Relaxed structures from a DFT study of interstitial N at the (101) twin boundary in C54 TiSi2

They can include metastable forms and reference structures, such as a clean host or a free molecule. Learned potentials proposed many of the starting structures, and made any amorphous part.

A slab (1 N, 112 Si and 56 Ti atoms), relaxed in r2SCAN with the first 20 atoms held:
169
Lattice="8.228 4.885 0 -8.228 4.885 0 0 0 39.89" pbc="T T F"
Ti 1.039 1.684 16.907
Ti -5.15 4.126 16.907
Ti 3.078 4.126 16.907
Ti 1.039 6.569 16.907
Si 2.454 2.659 18.899
Ti -3.07 2.854 18.903
Si -0.406 2.855 18.904
Si -6.565 5.101 18.899
Si 1.663 5.101 18.899
Si -3.705 5.297 18.904
Ti -1.041 5.296 18.903
Si 4.523 5.297 18.904
Ti 7.187 5.296 18.903
Si 2.454 7.544 18.899
Ti -3.07 7.739 18.903
Si -0.406 7.74 18.904
Ti 1.041 1.681 20.889
Ti -5.151 4.123 20.889
Ti 3.077 4.123 20.889
Ti 1.041 6.566 20.889
N -1.181 5.706 5.718
Si 2.727 5.188 5.972
Si 1.484 3.195 6.328
Si -0.545 0.81 6.375
Ti -1.052 3.404 6.423
Si 0.401 5.598 6.411
Si -5.51 6.021 6.42
Si 4.562 3.19 6.545
Ti -2.948 5.631 6.466
Ti 5.164 5.614 6.455
Ti -1.072 7.822 6.454
Si -3.65 3.2 6.576
Si 1.264 8.968 6.611
Ti 1.041 1.848 8.471
Si -1.749 1.931 8.486
Ti 3.058 4.323 8.463
Ti -5.143 4.356 8.492
Si 0.31 4.352 8.533
Si 5.843 4.362 8.538
Si 3.773 6.769 8.472
Ti 1.06 6.854 8.493
Si -2.305 4.361 8.577
Si -4.421 6.791 8.589
Si -1.742 6.812 8.611
Si 0.192 9.216 8.717
Ti -1.044 0.633 10.611
Ti -3.072 3.062 10.604
Si -0.292 3.064 10.618
Si 2.359 3.092 10.607
Ti 5.151 3.071 10.621
Si -6.468 5.534 10.624
Si -3.797 5.502 10.641
Ti -1.019 5.506 10.645
Si 1.747 5.536 10.599
Si 4.401 5.516 10.608
Si 2.38 7.986 10.615
Si -0.303 7.934 10.707
Si -2.373 1.803 12.696
Si 0.31 1.792 12.698
Si -4.42 4.236 12.699
Si -1.745 4.236 12.702
Ti 1.031 4.235 12.697
Si 3.803 4.24 12.686
Si 6.474 4.251 12.705
Ti -5.141 6.681 12.702
Si -2.361 6.689 12.705
Si 0.328 6.673 12.73
Ti 3.085 6.678 12.702
Ti 1.039 9.12 12.71
Si -0.302 0.523 14.767
Si 1.759 2.945 14.787
Si -3.806 2.966 14.765
Ti -1.031 2.961 14.772
Si 4.417 2.966 14.764
Si -5.869 5.389 14.792
Ti -3.082 5.406 14.772
Si -0.308 5.404 14.774
Si 2.358 5.387 14.789
Ti 5.146 5.407 14.769
Ti -1.03 7.849 14.773
Si 1.765 7.832 14.796
Si -1.756 1.691 16.836
Si -2.355 4.132 16.836
Si 5.874 4.134 16.834
Si -1.758 6.576 16.836
Si 0.294 4.122 16.863
Si -4.403 6.566 16.861
Si 3.826 6.565 16.863
Si 0.292 9.008 16.863
Si 0.291 4.121 20.943
Si -4.402 6.564 20.943
Si 3.826 6.564 20.943
Si 0.291 9.007 20.943
Si -1.756 1.691 20.973
Si -2.354 4.132 20.973
Si 5.875 4.133 20.973
Si -1.757 6.575 20.972
Si -0.306 0.525 23.038
Si 1.76 2.939 23.004
Si -3.807 2.968 23.038
Ti -1.03 2.966 23.039
Si 4.422 2.967 23.037
Si -5.871 5.382 23.004
Ti -3.08 5.408 23.04
Si -0.305 5.41 23.037
Si 2.357 5.381 23.004
Ti 5.146 5.408 23.038
Ti -1.029 7.85 23.038
Si 1.762 7.825 23.003
Si -2.361 1.805 25.115
Si 0.313 1.788 25.108
Si -4.418 4.232 25.109
Si -1.748 4.249 25.119
Ti 1.033 4.226 25.084
Si 3.806 4.23 25.108
Si 6.476 4.249 25.112
Ti -5.141 6.672 25.085
Si -2.363 6.691 25.119
Si 0.314 6.67 25.103
Ti 3.088 6.671 25.085
Ti 1.032 9.113 25.084
Ti -1.032 0.629 27.203
Ti -3.086 3.075 27.2
Si -0.308 3.071 27.18
Si 2.375 3.06 27.173
Ti 5.149 3.077 27.21
Si -6.472 5.503 27.167
Si -3.804 5.52 27.191
Ti -1.027 5.521 27.211
Si 1.75 5.495 27.17
Si 4.429 5.512 27.182
Si 2.365 7.941 27.168
Si -0.321 7.953 27.162
Ti -5.146 4.339 29.243
Ti 1.033 6.77 29.239
Si 3.805 6.772 29.235
Si 0.302 9.198 29.203
Si -1.758 1.93 29.283
Ti 1.039 1.892 29.25
Si 0.297 4.33 29.257
Ti 3.082 4.333 29.257
Si -2.355 4.367 29.28
Si 5.854 4.381 29.309
Si -4.392 6.787 29.272
Si -1.737 6.831 29.321
Si -0.196 0.724 31.192
Si -3.881 3.177 31.291
Si 1.771 3.164 31.341
Si -5.864 5.619 31.321
Si -0.302 5.637 31.335
Si 2.321 5.608 31.313
Si 1.739 8.05 31.314
Ti -1.039 3.153 31.425
Si 4.46 3.174 31.402
Ti -3.08 5.587 31.388
Ti 5.128 5.656 31.424
Ti -1.048 8.107 31.498
Si 3.643 4.477 33.318
Si 6.903 5.422 33.299
Ti 3.059 2.01 33.4
Si -2.737 2.567 33.439
Ti -7.16 4.475 33.358
Si -4.594 4.475 33.37
Ti 1.065 4.487 33.385
Si -1.494 4.691 33.447
Si 0.338 6.925 33.394
Ti 2.977 6.909 33.377
Si 0.53 2.089 33.509
Si -2.574 6.87 33.531

A slab (112 Si and 56 Ti atoms), relaxed in r2SCAN with the first 20 atoms held:
168
Lattice="8.228 4.885 0 -8.228 4.885 0 0 0 39.89" pbc="T T F"
Ti 1.039 1.684 16.907
Ti -5.15 4.126 16.907
Ti 3.078 4.126 16.907
Ti 1.039 6.569 16.907
Si 2.454 2.659 18.899
Ti -3.07 2.854 18.903
Si -0.406 2.855 18.904
Si -6.565 5.101 18.899
Si 1.663 5.101 18.899
Si -3.705 5.297 18.904
Ti -1.041 5.296 18.903
Si 4.523 5.297 18.904
Ti 7.187 5.296 18.903
Si 2.454 7.544 18.899
Ti -3.07 7.739 18.903
Si -0.406 7.74 18.904
Ti 1.041 1.681 20.889
Ti -5.151 4.123 20.889
Ti 3.077 4.123 20.889
Ti 1.041 6.566 20.889
Si 2.585 5.57 6.347
Si -0.523 0.816 6.38
Si 1.498 3.404 6.441
Si -5.488 6.167 6.446
Ti -1.062 3.215 6.497
Si 4.592 3.206 6.519
Ti -2.973 5.639 6.506
Ti 5.175 5.624 6.483
Si -0.331 5.652 6.49
Ti -1.065 8.089 6.527
Si -3.64 3.207 6.569
Si -6.897 4.145 6.587
Ti 1.053 6.83 8.392
Si -1.767 1.894 8.542
Ti 1.044 1.875 8.468
Ti 3.082 4.31 8.507
Ti -5.123 4.378 8.471
Si 0.307 4.362 8.548
Si 3.771 6.783 8.48
Si -2.317 4.337 8.569
Si 5.867 4.348 8.562
Si -4.346 6.787 8.593
Si -1.734 6.778 8.569
Si 0.201 9.218 8.693
Ti -1.033 0.623 10.629
Ti -3.079 3.064 10.622
Si -0.293 3.061 10.628
Si 2.359 3.088 10.616
Ti 5.149 3.07 10.636
Si -6.464 5.536 10.613
Ti -1.028 5.501 10.64
Si 4.396 5.518 10.614
Si 1.741 5.551 10.573
Si 2.378 7.986 10.587
Si -3.801 5.503 10.65
Si -0.297 7.928 10.683
Si -2.371 1.799 12.7
Si 0.313 1.794 12.702
Si -4.425 4.234 12.7
Si -1.746 4.234 12.704
Ti 1.031 4.241 12.692
Si 3.808 4.241 12.692
Si 6.476 4.241 12.707
Ti -5.139 6.68 12.704
Si -2.361 6.679 12.706
Si 0.324 6.674 12.72
Ti 3.082 6.681 12.694
Ti 1.037 9.12 12.7
Si -0.304 0.521 14.767
Si 1.76 2.947 14.787
Si -3.807 2.964 14.767
Ti -1.03 2.959 14.774
Si 4.417 2.966 14.766
Si -5.871 5.389 14.791
Ti -3.083 5.405 14.773
Si -0.305 5.403 14.772
Si 2.358 5.389 14.787
Ti 5.146 5.405 14.773
Ti -1.029 7.846 14.774
Si 1.764 7.832 14.793
Si -1.756 1.69 16.837
Si -2.354 4.132 16.836
Si 5.873 4.133 16.836
Si -1.758 6.575 16.837
Si 0.293 4.123 16.864
Si -4.403 6.566 16.862
Si 3.825 6.565 16.863
Si 0.293 9.008 16.862
Si 0.291 4.121 20.943
Si -4.402 6.564 20.943
Si 3.827 6.564 20.944
Si 0.291 9.007 20.943
Si -1.756 1.69 20.973
Si -2.354 4.132 20.973
Si 5.874 4.132 20.973
Si -1.756 6.575 20.972
Si -0.305 0.525 23.039
Si 1.76 2.939 23.003
Si -3.806 2.969 23.038
Ti -1.03 2.966 23.039
Si 4.422 2.968 23.037
Si -5.871 5.382 23.004
Ti -3.08 5.409 23.04
Si -0.305 5.41 23.036
Si 2.357 5.382 23.004
Ti 5.147 5.408 23.038
Ti -1.029 7.85 23.038
Si 1.762 7.825 23.003
Si -2.361 1.805 25.114
Si 0.313 1.788 25.108
Si -4.418 4.233 25.109
Si -1.747 4.249 25.119
Ti 1.033 4.227 25.084
Si 3.806 4.231 25.108
Si 6.476 4.25 25.112
Ti -5.141 6.672 25.086
Si -2.363 6.691 25.119
Si 0.314 6.67 25.103
Ti 3.087 6.672 25.085
Ti 1.032 9.113 25.084
Ti -1.032 0.63 27.203
Ti -3.086 3.075 27.2
Si -0.308 3.071 27.18
Si 2.375 3.061 27.174
Ti 5.149 3.077 27.21
Si -6.472 5.503 27.167
Si -3.804 5.52 27.191
Ti -1.027 5.521 27.211
Si 1.75 5.495 27.17
Si 4.429 5.513 27.182
Si 2.365 7.941 27.168
Si -0.321 7.953 27.162
Ti -5.146 4.34 29.244
Ti 1.033 6.771 29.24
Si 3.805 6.772 29.235
Si 0.302 9.198 29.203
Si -1.759 1.93 29.283
Ti 1.039 1.892 29.251
Si 0.297 4.33 29.258
Ti 3.082 4.334 29.258
Si -2.356 4.367 29.28
Si 5.853 4.38 29.309
Si -4.392 6.788 29.272
Si -1.736 6.831 29.321
Si -0.197 0.724 31.192
Si -3.88 3.177 31.291
Si 1.772 3.166 31.341
Si -5.863 5.619 31.322
Si -0.302 5.637 31.335
Si 2.321 5.608 31.314
Si 1.739 8.05 31.314
Ti -1.039 3.153 31.425
Si 4.459 3.174 31.404
Ti -3.079 5.587 31.386
Ti 5.127 5.656 31.423
Ti -1.048 8.107 31.5
Si 3.643 4.478 33.319
Si 6.903 5.424 33.299
Ti 3.057 2.011 33.401
Si -2.737 2.568 33.44
Ti -7.159 4.476 33.359
Si -4.592 4.478 33.369
Ti 1.066 4.488 33.387
Si -1.493 4.691 33.447
Si 0.341 6.925 33.394
Ti 2.979 6.91 33.378
Si 0.529 2.089 33.506
Si -2.579 6.864 33.534
